Relaxed structures from a DFT study of interstitial H in amorphous In-Ga-Zn oxide (In:Ga:Zn = 1:3:2)

They can include metastable forms and reference structures, such as a clean host or a free molecule. Learned potentials proposed many of the starting structures, and made any amorphous part.

A periodic cell (Ga36HIn12O96Zn24, charge +1), relaxed in r2SCAN:
169
Lattice="12.777 0 0 0 12.777 0 0 0 12.777" pbc="T T T"
O 10.186 9.007 0.04
O 10.385 1.157 0.289
Ga 6.815 2.503 0.293
O 0.446 9.495 0.312
O 2.764 7.304 0.431
O 8.775 11.259 0.376
O 0.531 12.671 0.372
Ga 2.425 5.308 0.79
O 5.124 8.489 0.863
O 3.078 10.277 0.909
O 3.606 0.985 1.024
O 1.497 3.128 1.062
Zn 1.182 11.022 1.186
Ga 7.418 12.22 1.24
O 9.761 6.284 1.286
O 5.778 11.442 1.312
Zn 1.663 1.107 1.377
Zn 8.232 5.067 1.377
In 11.73 5.7 1.358
Ga 6.773 7.872 1.586
O 6.615 6.028 1.7
O 3.809 4.738 1.837
Ga 3.501 8.719 1.784
Zn 11.431 0.511 1.866
Zn 4.184 2.781 1.864
O 0.971 5.677 1.934
In 9.805 9.892 1.922
O 6.168 2.519 2.027
O 11.37 11.356 2.209
In 3.959 11.964 2.198
Ga 0.466 3.341 2.596
O 11.498 3.948 2.591
O 8.059 8.891 2.564
O 0.264 1.476 2.77
O 8.592 3.778 2.754
O 1.911 12.001 2.817
O 8.04 11.981 2.938
In 5.037 5.872 3.147
O 3.045 7.438 3.096
O 10.225 1.209 3.258
O 11.23 8.94 3.268
Ga 10.116 2.983 3.354
Ga 7.031 3.169 3.522
O 3.645 9.995 3.458
O 5.948 7.814 3.561
O 3.474 2.356 3.673
Ga 11.846 10.62 3.832
H 3.1 7.905 3.947
O 5.069 12.518 3.905
In 1.372 6.196 3.988
O 12.064 6.381 4.133
Ga 6.68 11.756 4.126
O 1.12 4.018 4.185
O 6 4.457 4.328
Zn 0.944 0.758 4.369
Ga 7.585 8.549 4.405
Ga 2.354 11.01 4.442
Zn 9.327 12.763 4.351
Zn 4.888 9.138 4.589
Ga 2.901 3.709 4.711
Ga 10.812 7.847 4.72
O 0.65 10.327 4.699
O 7.727 2.215 4.925
O 3.469 5.458 4.862
Zn 4.179 1.091 4.966
O 10.672 11.474 5.035
O 9.251 8.963 5.06
O 6.569 10.121 5.068
O 10.325 3.503 5.164
O 2.457 0.029 5.331
Ga 11.38 5.045 5.257
O 10.002 6.291 5.412
O 7.671 12.418 5.574
O 1.622 7.34 5.721
O 12.583 1.338 5.869
O 7.298 7.367 6
Ga 8.789 3.171 6.149
Zn 6.175 4.853 6.151
O 4.519 8.164 6.188
Zn 0.711 8.98 6.153
O 2.94 10.518 6.208
O 5.276 2.01 6.292
O 11.447 8.781 6.337
Ga 10.109 10.204 6.267
O 2.465 3.178 6.432
Ga 6.896 1.128 6.526
Ga 0.64 2.837 6.611
O 12.475 4.459 6.642
Ga 8.746 6.42 6.71
O 8.014 4.717 6.757
In 3.23 6.498 6.826
Ga 7 10.969 6.88
Ga 2.433 12.123 7.152
Ga 11.943 0.322 7.314
Ga 6.035 7.821 7.253
O 8.309 1.93 7.415
O 8.67 10.438 7.425
O 5.254 5.853 7.524
Ga 3.851 9.554 7.511
Zn 3.963 2.612 7.583
O 6.32 12.485 7.736
O 5.807 9.752 7.785
O 11.096 11.398 7.796
O 0.718 12.149 7.806
O 3.226 0.806 8.066
O 0.825 9.236 8.087
O 9.57 7.076 8.159
Zn 11.241 8.007 8.225
Zn 0.345 5.152 8.296
O 10.847 1.337 8.398
O 0.558 2.27 8.37
O 3.223 8.079 8.39
O 2.148 5.784 8.588
Ga 12.658 10.675 8.732
O 3.407 11.033 8.658
Zn 4.734 12.494 8.813
O 6.523 7.601 9.041
Ga 1.501 7.707 9.057
Zn 8.974 1.538 9.168
O 4.366 3.588 9.234
O 12.52 6.857 9.155
In 9.555 10.849 9.311
Zn 1.971 1.495 9.352
Ga 5.816 5.884 9.388
Ga 11.729 2.533 9.475
O 11.287 9.528 9.616
Zn 8.473 7.279 9.727
Zn 6.258 9.459 9.803
O 12.529 4.175 9.908
O 7.49 5.325 9.869
Zn 3.11 4.961 10.146
O 8.399 9.303 10.114
O 7.263 2.42 10.161
Ga 5.451 2.635 10.338
O 9.914 3.071 10.331
O 8.808 12.644 10.32
O 5.113 0.774 10.396
O 0.653 11.26 10.415
In 2.623 10.364 10.5
Ga 8.257 3.916 10.659
O 4.634 5.991 10.754
O 1.585 8.497 10.751
Zn 6.888 0.056 10.888
In 11.643 5.786 10.871
O 4.437 9.178 10.874
O 12.432 1.62 10.963
O 2.412 1.889 11.131
O 9.721 6.488 11.075
O 6.554 10.926 11.185
O 11.049 11.666 11.435
Ga 12.653 12.646 11.463
In 11.761 9.662 11.649
O 3.512 11.874 11.652
In 0.806 3.238 11.829
O 2.02 4.959 11.784
Ga 3.805 0.928 11.898
Zn 4.365 7.493 11.865
Zn 8.079 9.806 11.952
Ga 9.585 12.632 12.089
O 5.172 2.644 12.186
Zn 10.312 2.906 12.351
O 12.383 6.978 12.428
In 4.94 10.467 12.448
O 11.693 4.252 12.503
Ga 1.183 7.912 12.471
O 8.2 3.705 12.573
Ga 9.363 7.358 12.638
O 7.474 0.778 12.74
O 7.64 8.034 12.676

A periodic cell (Ga36HIn12O96Zn24, charge +1), relaxed in HSE06:
169
Lattice="12.777 0 0 0 12.777 0 0 0 12.777" pbc="T T T"
O 10.21 9.002 0.059
O 10.368 1.149 0.296
Ga 6.801 2.499 0.299
O 0.444 9.496 0.281
O 2.76 7.307 0.413
O 8.776 11.257 0.373
O 0.545 12.659 0.371
Ga 2.426 5.335 0.789
O 5.134 8.481 0.858
O 3.094 10.255 0.904
O 3.609 0.972 1.027
O 1.474 3.096 1.08
Zn 1.218 11.011 1.151
Ga 7.412 12.207 1.231
In 11.748 5.666 1.331
O 9.788 6.263 1.262
O 5.774 11.429 1.295
Zn 1.661 1.08 1.412
Zn 8.24 5.066 1.376
Ga 6.783 7.872 1.578
O 6.624 6.036 1.7
O 3.809 4.753 1.825
Ga 3.52 8.709 1.784
Zn 11.399 0.507 1.885
Zn 4.177 2.785 1.866
O 0.972 5.692 1.929
In 9.805 9.873 1.922
O 6.165 2.551 2.033
O 11.323 11.351 2.231
In 3.967 11.948 2.181
Ga 0.455 3.312 2.61
O 11.499 3.939 2.585
O 8.062 8.891 2.565
O 0.25 1.453 2.798
O 8.59 3.79 2.767
O 1.938 11.986 2.791
O 8.014 11.992 2.933
In 5.041 5.872 3.125
O 3.059 7.423 3.081
O 10.209 1.227 3.276
O 11.216 8.932 3.278
Ga 10.11 2.998 3.368
Ga 7.026 3.194 3.529
O 3.633 9.972 3.455
O 5.953 7.808 3.558
O 3.479 2.378 3.678
Ga 11.829 10.608 3.836
H 3.089 7.893 3.926
O 5.05 12.487 3.893
In 1.373 6.19 3.982
Ga 6.668 11.757 4.125
O 1.119 4.025 4.172
O 12.079 6.375 4.171
O 6.011 4.499 4.326
Zn 9.32 12.749 4.338
Zn 0.899 0.756 4.415
Ga 7.578 8.541 4.4
Ga 2.351 11.01 4.423
Zn 4.891 9.134 4.582
Ga 2.887 3.713 4.72
Ga 10.82 7.833 4.726
O 0.643 10.342 4.683
Zn 4.163 1.076 4.937
O 7.708 2.247 4.937
O 3.457 5.455 4.875
O 10.648 11.45 5.032
O 9.238 8.922 5.073
O 6.576 10.12 5.063
O 10.319 3.514 5.174
O 2.434 0.019 5.319
Ga 11.388 5.042 5.279
O 10.015 6.287 5.423
O 7.651 12.425 5.566
O 1.644 7.36 5.687
O 12.56 1.346 5.907
O 7.284 7.342 6.003
Zn 6.227 4.974 6.126
Zn 0.713 8.986 6.138
Ga 8.778 3.184 6.155
O 4.526 8.173 6.189
O 2.937 10.525 6.198
O 5.258 1.952 6.285
O 11.443 8.788 6.326
Ga 10.092 10.18 6.252
O 2.448 3.152 6.425
Ga 6.894 1.13 6.528
Ga 0.633 2.831 6.646
O 12.482 4.453 6.656
Ga 8.765 6.441 6.715
O 8.037 4.738 6.773
In 3.229 6.52 6.814
Ga 7.004 10.977 6.875
Ga 2.423 12.119 7.139
Ga 6.035 7.835 7.258
Ga 11.937 0.328 7.352
O 8.307 1.932 7.41
O 8.674 10.452 7.416
O 5.255 5.883 7.535
Ga 3.852 9.564 7.496
Zn 3.963 2.594 7.564
O 6.337 12.481 7.745
O 5.809 9.759 7.776
O 11.095 11.411 7.819
O 0.713 12.142 7.793
O 3.217 0.788 8.059
O 9.579 7.123 8.149
O 0.79 9.228 8.081
Zn 11.266 8.027 8.236
Zn 0.352 5.16 8.309
O 10.847 1.35 8.424
O 0.557 2.26 8.397
O 3.207 8.096 8.362
O 2.155 5.803 8.575
O 3.407 11.028 8.649
Ga 12.659 10.684 8.739
Zn 4.735 12.499 8.799
O 6.546 7.62 9.038
Ga 1.501 7.716 9.05
Zn 8.968 1.548 9.171
O 4.335 3.542 9.237
O 12.529 6.861 9.166
In 9.558 10.859 9.296
Zn 1.983 1.48 9.357
Ga 5.84 5.915 9.389
Ga 11.73 2.537 9.499
O 11.291 9.551 9.635
Zn 8.497 7.298 9.726
Zn 6.261 9.47 9.797
O 12.517 4.181 9.906
O 7.498 5.337 9.884
Zn 3.123 4.955 10.133
O 8.416 9.329 10.114
O 7.245 2.429 10.153
Ga 5.435 2.615 10.34
O 9.897 3.077 10.341
O 8.815 12.637 10.328
O 5.11 0.757 10.404
O 0.672 11.287 10.401
In 2.631 10.371 10.486
Ga 8.237 3.912 10.668
O 4.641 5.997 10.732
O 1.612 8.505 10.739
Zn 6.89 0.048 10.905
In 11.653 5.785 10.871
O 4.438 9.183 10.868
O 12.423 1.633 10.993
O 2.397 1.857 11.145
O 9.754 6.518 11.069
O 6.548 10.917 11.193
O 11.07 11.68 11.445
Ga 12.672 12.656 11.468
In 11.745 9.69 11.656
O 3.51 11.858 11.657
O 2.043 4.923 11.793
Zn 4.354 7.496 11.847
Ga 3.799 0.913 11.906
In 0.82 3.225 11.852
Zn 8.076 9.807 11.95
Ga 9.594 12.62 12.09
O 5.166 2.627 12.184
Zn 10.32 2.891 12.336
O 12.413 6.949 12.422
Ga 1.184 7.919 12.449
In 4.935 10.458 12.44
O 11.705 4.238 12.491
O 8.177 3.701 12.574
Ga 9.388 7.359 12.639
O 7.67 8.036 12.684
O 7.453 0.776 12.752

A periodic cell (Ga36HIn12O96Zn24, charge +1), relaxed in r2SCAN:
169
Lattice="12.777 0 0 0 12.777 0 0 0 12.777" pbc="T T T"
O 7.734 8.108 0.006
O 10.283 9.056 0.043
O 10.484 1.167 0.216
Ga 6.88 2.555 0.31
O 2.826 7.229 0.313
O 0.552 9.479 0.302
O 0.613 12.658 0.346
O 8.773 11.28 0.369
Ga 2.438 5.193 0.773
O 5.212 8.435 0.783
O 3.627 0.956 0.993
O 1.489 3.178 1.068
O 3.167 10.186 1.079
Zn 1.328 11.017 1.151
Zn 8.271 5.135 1.345
O 9.817 6.315 1.256
O 5.792 11.474 1.276
Ga 7.426 12.257 1.258
Zn 1.695 1.105 1.434
In 11.79 5.765 1.419
Ga 3.532 8.477 1.627
O 6.639 6.043 1.682
Ga 6.847 7.893 1.675
Zn 11.452 0.553 1.846
Zn 4.256 2.759 1.825
O 3.837 4.694 1.825
O 1.058 5.809 1.894
In 9.834 9.958 1.893
O 6.224 2.475 2.032
O 11.375 11.42 2.212
In 4.045 11.97 2.302
Ga 0.476 3.36 2.62
O 11.527 4.021 2.645
O 8.598 3.843 2.723
O 8.188 8.905 2.68
O 0.265 1.508 2.777
O 1.949 12.105 2.83
O 8.045 11.962 2.945
O 10.178 1.283 3.144
In 5.035 5.907 3.122
O 3.334 7.495 3.14
Ga 10.113 3.047 3.324
O 11.224 9.044 3.315
Ga 7.045 3.217 3.495
O 3.414 2.359 3.639
O 6.074 7.843 3.553
O 3.831 10.342 3.713
O 5.239 0.024 3.856
In 1.554 6.381 3.924
Ga 11.821 10.734 3.858
O 12.152 6.433 4.021
O 1.119 4.118 4.158
Ga 6.679 11.772 4.16
Zn 9.237 0.163 4.293
Zn 1.059 0.77 4.342
O 5.955 4.446 4.285
Zn 4.575 8.761 4.378
Ga 7.635 8.675 4.496
Ga 2.382 11.113 4.493
Ga 2.875 3.745 4.667
Ga 10.855 7.852 4.671
O 0.622 10.499 4.744
O 7.767 2.253 4.894
O 3.458 5.474 4.877
Zn 4.24 1.222 4.98
O 10.637 11.669 5.019
O 10.369 3.514 5.139
Ga 11.45 5.07 5.113
O 6.604 10.177 5.127
O 9.976 6.275 5.22
O 9.408 9.053 5.303
O 2.566 0.062 5.419
O 7.695 12.497 5.579
O 12.635 1.317 5.819
O 1.56 7.328 5.817
O 7.368 7.479 5.989
Ga 8.834 3.206 6.128
Zn 6.054 4.477 6.193
H 12.579 7.504 6.237
O 4.508 8.153 6.197
Zn 1.061 9.19 6.185
O 5.346 2.304 6.312
O 11.835 8.154 6.305
O 2.73 10.438 6.311
Ga 9.879 10.565 6.273
O 2.455 3.155 6.382
Ga 6.895 1.207 6.489
Ga 0.618 2.868 6.549
O 12.469 4.5 6.585
Ga 8.761 6.399 6.585
O 7.975 4.725 6.66
In 3.237 6.471 6.835
Ga 6.854 11.021 6.884
Ga 11.933 0.281 7.215
Ga 6.044 7.78 7.204
Ga 2.417 12.142 7.228
O 8.314 1.974 7.405
O 5.262 5.771 7.467
Ga 3.867 9.546 7.509
O 8.539 10.679 7.522
Zn 3.9 2.637 7.611
O 6.102 12.58 7.582
O 11.081 11.29 7.668
O 5.775 9.749 7.813
O 0.678 12.163 7.856
O 3.187 0.848 8.133
O 9.55 7.044 8.076
O 0.796 9.217 8.124
O 0.524 2.354 8.319
Zn 0.321 5.089 8.305
Zn 11.215 7.938 8.271
O 10.855 1.238 8.357
O 3.201 8.088 8.402
O 2.133 5.757 8.581
Ga 12.623 10.649 8.728
O 3.422 11.061 8.659
Zn 4.701 12.561 8.898
O 6.518 7.546 8.988
Ga 1.478 7.649 9.04
Zn 8.972 1.464 9.127
O 12.511 6.804 9.176
O 4.351 3.564 9.265
Ga 5.832 5.807 9.312
Zn 1.87 1.549 9.365
Ga 11.689 2.491 9.438
In 9.52 10.807 9.381
O 11.245 9.514 9.6
Zn 8.464 7.219 9.667
O 7.51 5.254 9.816
Zn 6.244 9.422 9.798
O 12.465 4.142 9.921
O 8.339 9.256 10.125
O 7.201 2.324 10.158
Zn 3.108 4.949 10.15
O 9.896 2.981 10.285
O 8.797 12.624 10.325
Ga 5.389 2.644 10.448
In 2.608 10.25 10.43
O 0.618 11.18 10.427
O 5.032 0.766 10.552
Ga 8.229 3.818 10.603
O 4.672 5.947 10.695
O 1.544 8.439 10.732
O 12.494 1.566 10.87
In 11.632 5.766 10.902
O 4.457 9.148 10.861
Zn 6.88 0.098 10.961
O 9.74 6.562 11.044
O 2.391 1.879 11.145
O 6.513 10.955 11.181
O 11.047 11.654 11.419
Ga 12.659 12.621 11.467
In 11.856 9.67 11.634
O 3.375 11.724 11.692
In 0.755 3.214 11.833
O 1.999 4.914 11.757
Zn 4.499 7.435 11.815
Ga 3.633 0.753 11.898
Zn 8.023 9.838 11.956
Ga 9.599 12.646 12.088
O 5.278 2.875 12.254
Zn 10.265 2.95 12.37
O 12.38 6.981 12.433
O 8.292 3.711 12.535
O 11.691 4.251 12.541
Ga 1.208 7.852 12.464
In 4.919 10.425 12.475
Ga 9.441 7.424 12.626
O 7.544 0.819 12.759

A periodic cell (Ga36HIn12O96Zn24, charge +1), relaxed in HSE06:
169
Lattice="12.777 0 0 0 12.777 0 0 0 12.777" pbc="T T T"
O 7.764 8.117 0.02
O 10.307 9.055 0.06
O 10.431 1.166 0.253
Ga 6.859 2.556 0.316
O 2.812 7.218 0.294
O 0.542 9.474 0.269
O 0.635 12.645 0.34
O 8.773 11.283 0.369
Ga 2.426 5.181 0.768
O 5.217 8.409 0.772
O 3.634 0.929 0.994
O 1.477 3.159 1.077
O 3.172 10.143 1.064
Zn 1.344 10.998 1.123
O 9.844 6.301 1.243
Zn 8.285 5.132 1.346
O 5.791 11.431 1.265
Ga 7.411 12.242 1.25
In 11.804 5.72 1.386
Zn 1.699 1.071 1.465
Ga 3.538 8.44 1.608
O 6.654 6.052 1.676
Ga 6.857 7.896 1.672
Zn 4.245 2.748 1.829
O 3.84 4.694 1.8
Zn 11.413 0.557 1.874
O 1.057 5.804 1.892
In 9.831 9.947 1.892
O 6.219 2.521 2.043
O 11.337 11.416 2.223
In 4.04 11.914 2.278
Ga 0.476 3.337 2.63
O 11.531 3.997 2.621
O 8.602 3.855 2.738
O 8.19 8.914 2.682
O 0.261 1.49 2.797
O 1.962 12.076 2.795
O 8.021 11.98 2.941
In 5.035 5.905 3.066
O 3.353 7.449 3.115
O 10.182 1.302 3.194
Ga 10.112 3.065 3.346
O 11.216 9.035 3.308
Ga 7.047 3.241 3.506
O 6.083 7.842 3.546
O 3.409 2.375 3.639
O 3.794 10.302 3.702
O 5.207 12.742 3.82
In 1.558 6.354 3.922
Ga 11.804 10.719 3.853
O 12.17 6.413 4.049
O 1.124 4.12 4.148
Ga 6.669 11.77 4.156
Zn 9.228 0.146 4.29
O 5.979 4.51 4.278
Zn 1.001 0.77 4.384
Zn 4.563 8.733 4.364
Ga 7.633 8.674 4.493
Ga 2.362 11.107 4.468
Ga 2.864 3.736 4.691
Ga 10.873 7.839 4.658
O 0.608 10.504 4.729
Zn 4.213 1.173 4.932
O 7.755 2.299 4.912
O 3.449 5.46 4.908
O 10.61 11.634 5.007
Ga 11.46 5.074 5.146
O 6.628 10.183 5.133
O 10.364 3.537 5.154
O 9.994 6.283 5.229
O 9.409 9.021 5.31
O 2.518 0.041 5.397
O 7.662 12.516 5.575
O 1.578 7.343 5.785
O 12.598 1.325 5.861
O 7.356 7.464 5.99
Ga 8.821 3.231 6.139
Zn 6.166 4.799 6.121
H 12.602 7.512 6.196
O 4.515 8.167 6.198
Zn 1.06 9.197 6.178
O 5.292 2.149 6.267
O 11.856 8.151 6.28
O 2.721 10.445 6.305
Ga 9.883 10.538 6.27
O 2.432 3.125 6.386
Ga 6.883 1.213 6.505
Ga 0.608 2.855 6.595
O 12.476 4.49 6.606
Ga 8.808 6.466 6.6
O 8.034 4.783 6.691
In 3.233 6.498 6.827
Ga 6.871 11.039 6.886
Ga 6.053 7.838 7.213
Ga 2.399 12.135 7.213
Ga 11.922 0.288 7.258
O 8.305 1.995 7.405
O 5.269 5.835 7.492
Ga 3.862 9.559 7.496
O 8.549 10.668 7.512
Zn 3.931 2.607 7.566
O 11.073 11.293 7.67
O 6.176 12.572 7.662
O 5.772 9.764 7.803
O 0.667 12.149 7.844
O 3.186 0.818 8.11
O 9.583 7.129 8.076
O 0.75 9.2 8.117
Zn 0.327 5.103 8.318
Zn 11.278 7.973 8.271
O 10.846 1.238 8.395
O 0.518 2.323 8.355
O 3.185 8.105 8.374
O 2.14 5.777 8.568
Ga 12.627 10.657 8.739
O 3.413 11.051 8.656
Zn 4.7 12.557 8.885
O 6.557 7.589 8.988
Ga 1.484 7.655 9.039
Zn 8.952 1.486 9.137
O 12.524 6.809 9.196
O 4.28 3.484 9.27
Ga 5.876 5.869 9.322
Zn 1.923 1.562 9.354
In 9.521 10.829 9.363
Ga 11.683 2.49 9.467
O 11.249 9.553 9.621
Zn 8.508 7.263 9.673
O 7.53 5.281 9.826
Zn 6.251 9.447 9.798
O 12.445 4.148 9.909
Zn 3.121 4.93 10.128
O 8.362 9.294 10.131
O 7.178 2.348 10.152
O 9.872 2.994 10.293
O 8.802 12.621 10.338
Ga 5.366 2.625 10.45
In 2.618 10.255 10.428
O 0.636 11.204 10.418
O 5.02 0.749 10.563
Ga 8.206 3.827 10.615
O 4.679 5.944 10.664
O 1.578 8.444 10.721
O 12.442 1.592 10.93
In 11.634 5.76 10.9
O 4.459 9.142 10.853
Zn 6.874 0.086 10.977
O 9.769 6.587 11.049
O 2.349 1.812 11.163
O 6.506 10.942 11.191
O 11.072 11.681 11.434
Ga 12.687 12.639 11.467
In 11.839 9.714 11.643
O 3.384 11.694 11.703
In 0.758 3.198 11.849
O 2.019 4.867 11.754
Zn 4.475 7.425 11.795
Ga 3.624 0.725 11.908
Zn 8.026 9.843 11.959
Ga 9.609 12.638 12.092
O 5.269 2.877 12.248
Zn 10.26 2.936 12.356
O 12.406 6.941 12.428
Ga 1.201 7.854 12.439
O 8.271 3.707 12.538
O 11.694 4.236 12.523
In 4.92 10.395 12.471
Ga 9.466 7.428 12.636
O 7.496 0.815 12.774

A periodic cell (Ga36HIn12O96Zn24, charge +1), relaxed in r2SCAN:
169
Lattice="12.777 0 0 0 12.777 0 0 0 12.777" pbc="T T T"
O 10.513 1.2 0.121
Ga 6.912 2.624 0.238
O 2.782 7.389 0.273
O 8.748 11.301 0.301
O 0.633 12.677 0.323
O 0.371 9.502 0.381
O 3.078 10.282 0.832
O 3.663 1.091 0.877
Ga 2.513 5.548 0.915
O 5.22 8.695 0.974
Zn 1.234 11.027 1.133
O 5.753 11.627 1.089
O 1.394 2.974 1.249
Ga 7.426 12.286 1.204
O 9.84 6.338 1.284
Zn 8.264 5.191 1.402
Zn 1.668 1.033 1.517
In 11.807 5.748 1.492
Ga 6.801 7.911 1.545
O 6.609 6.077 1.655
Zn 11.301 0.534 1.835
O 3.887 4.729 1.756
Ga 3.553 8.757 1.783
O 6.176 2.572 1.928
Zn 4.165 2.798 1.852
In 9.767 9.896 1.872
O 1.053 5.781 2.026
O 11.265 11.392 2.142
In 4.008 12.017 2.089
O 8.057 8.915 2.549
Ga 0.327 3.137 2.744
O 11.46 3.962 2.663
O 2 12.099 2.72
O 8.536 3.906 2.784
O 0.075 1.287 2.857
O 7.983 11.911 2.89
O 3.289 7.423 2.992
O 9.982 1.265 3.096
In 4.985 5.955 3.066
O 11.252 8.981 3.237
Ga 10.018 3.029 3.368
O 3.659 10.114 3.424
Ga 6.964 3.227 3.469
O 3.423 2.39 3.62
O 6.009 7.779 3.616
Ga 11.798 10.692 3.759
O 5.084 12.591 3.802
In 1.514 6.587 3.921
O 12.128 6.425 4.061
Ga 6.618 11.698 4.093
O 5.859 4.469 4.257
Zn 9.254 12.775 4.276
O 0.908 3.657 4.419
Ga 7.542 8.572 4.411
Ga 2.395 11.101 4.407
Zn 0.758 0.669 4.5
Zn 4.674 8.907 4.462
O 0.619 10.55 4.632
Ga 2.78 3.691 4.689
Ga 10.837 7.881 4.682
O 3.22 5.465 4.779
Zn 4.125 1.103 4.883
O 7.688 2.268 4.862
O 9.237 8.957 5.003
O 10.604 11.503 4.965
O 6.478 10.1 5.068
O 10.317 3.529 5.155
Ga 11.433 5.075 5.191
O 2.407 0.077 5.345
O 10.05 6.325 5.379
O 7.644 12.396 5.5
O 1.536 7.539 5.743
O 12.408 1.383 5.898
Zn 6.189 4.898 6.039
O 7.309 7.398 6.037
Ga 8.768 3.178 6.107
Zn 0.683 9.21 6.109
O 5.268 1.919 6.205
O 4.455 8.191 6.217
Ga 10.04 10.227 6.171
O 2.849 10.548 6.216
O 11.422 8.865 6.321
Ga 6.889 1.085 6.426
Ga 0.567 2.939 6.419
O 2.502 3.089 6.44
O 12.405 4.546 6.668
O 8.002 4.729 6.697
Ga 8.768 6.424 6.667
In 3.162 6.553 6.702
Ga 6.925 10.908 6.84
Ga 2.405 12.178 7.188
O 8.323 1.862 7.314
Ga 5.991 7.758 7.261
O 5.211 5.863 7.364
O 8.635 10.43 7.357
Ga 11.923 0.519 7.458
H 2.434 4.342 7.523
Ga 3.772 9.529 7.499
Zn 4.08 2.559 7.567
O 6.308 12.454 7.692
O 5.756 9.703 7.802
O 11.033 11.581 7.851
O 0.705 12.323 7.886
O 2.324 5.179 8.034
O 0.799 9.518 8.039
O 3.224 0.844 8.174
O 0.478 2.389 8.246
O 9.554 7.03 8.166
Zn 11.176 8.017 8.191
Zn 0.412 5.197 8.309
O 3.01 7.997 8.363
O 10.835 1.474 8.621
O 3.393 11.036 8.633
Ga 12.563 10.859 8.745
Zn 4.75 12.487 8.81
O 4.988 3.588 8.998
O 12.608 6.913 9.043
Ga 1.296 8.041 9.027
Zn 8.961 1.389 9.052
O 6.361 7.46 9.061
Ga 5.691 5.573 9.225
In 9.492 10.777 9.248
Zn 1.885 1.705 9.324
Ga 11.821 2.723 9.544
O 11.275 9.557 9.576
Zn 8.345 7.172 9.69
O 7.442 5.271 9.82
Zn 6.233 9.342 9.763
O 0.039 4.273 10.019
O 8.362 9.211 10.043
Ga 5.918 2.543 10.139
O 7.724 2.415 10.177
O 8.772 12.549 10.274
O 5.293 0.793 10.386
O 0.601 11.314 10.44
O 10.268 3.6 10.45
In 2.569 10.483 10.494
Ga 8.483 4.08 10.647
O 4.539 5.786 10.634
O 1.462 8.647 10.767
O 4.309 9.171 10.788
O 12.775 1.677 10.857
In 11.586 5.65 10.937
O 2.758 2.266 10.99
Zn 6.914 12.652 10.962
O 9.689 6.435 11.058
O 6.526 10.787 11.135
Zn 3.8 4.115 11.201
Zn 3.978 7.396 11.339
O 11.057 11.74 11.416
Ga 12.629 12.736 11.487
In 11.789 9.762 11.614
O 3.573 11.936 11.553
Ga 3.855 0.96 11.781
O 5.418 2.951 11.916
Zn 8.113 9.769 11.896
In 0.874 3.298 12.003
O 2.205 4.878 12.025
Ga 9.568 12.673 12.035
O 12.393 6.929 12.424
In 4.934 10.365 12.412
Zn 10.317 3.041 12.486
Ga 1.119 7.96 12.482
O 8.348 3.791 12.581
Ga 9.427 7.371 12.606
O 7.545 0.861 12.696
O 11.802 4.264 12.662
O 7.7 8.023 12.657
O 10.191 9.056 12.736
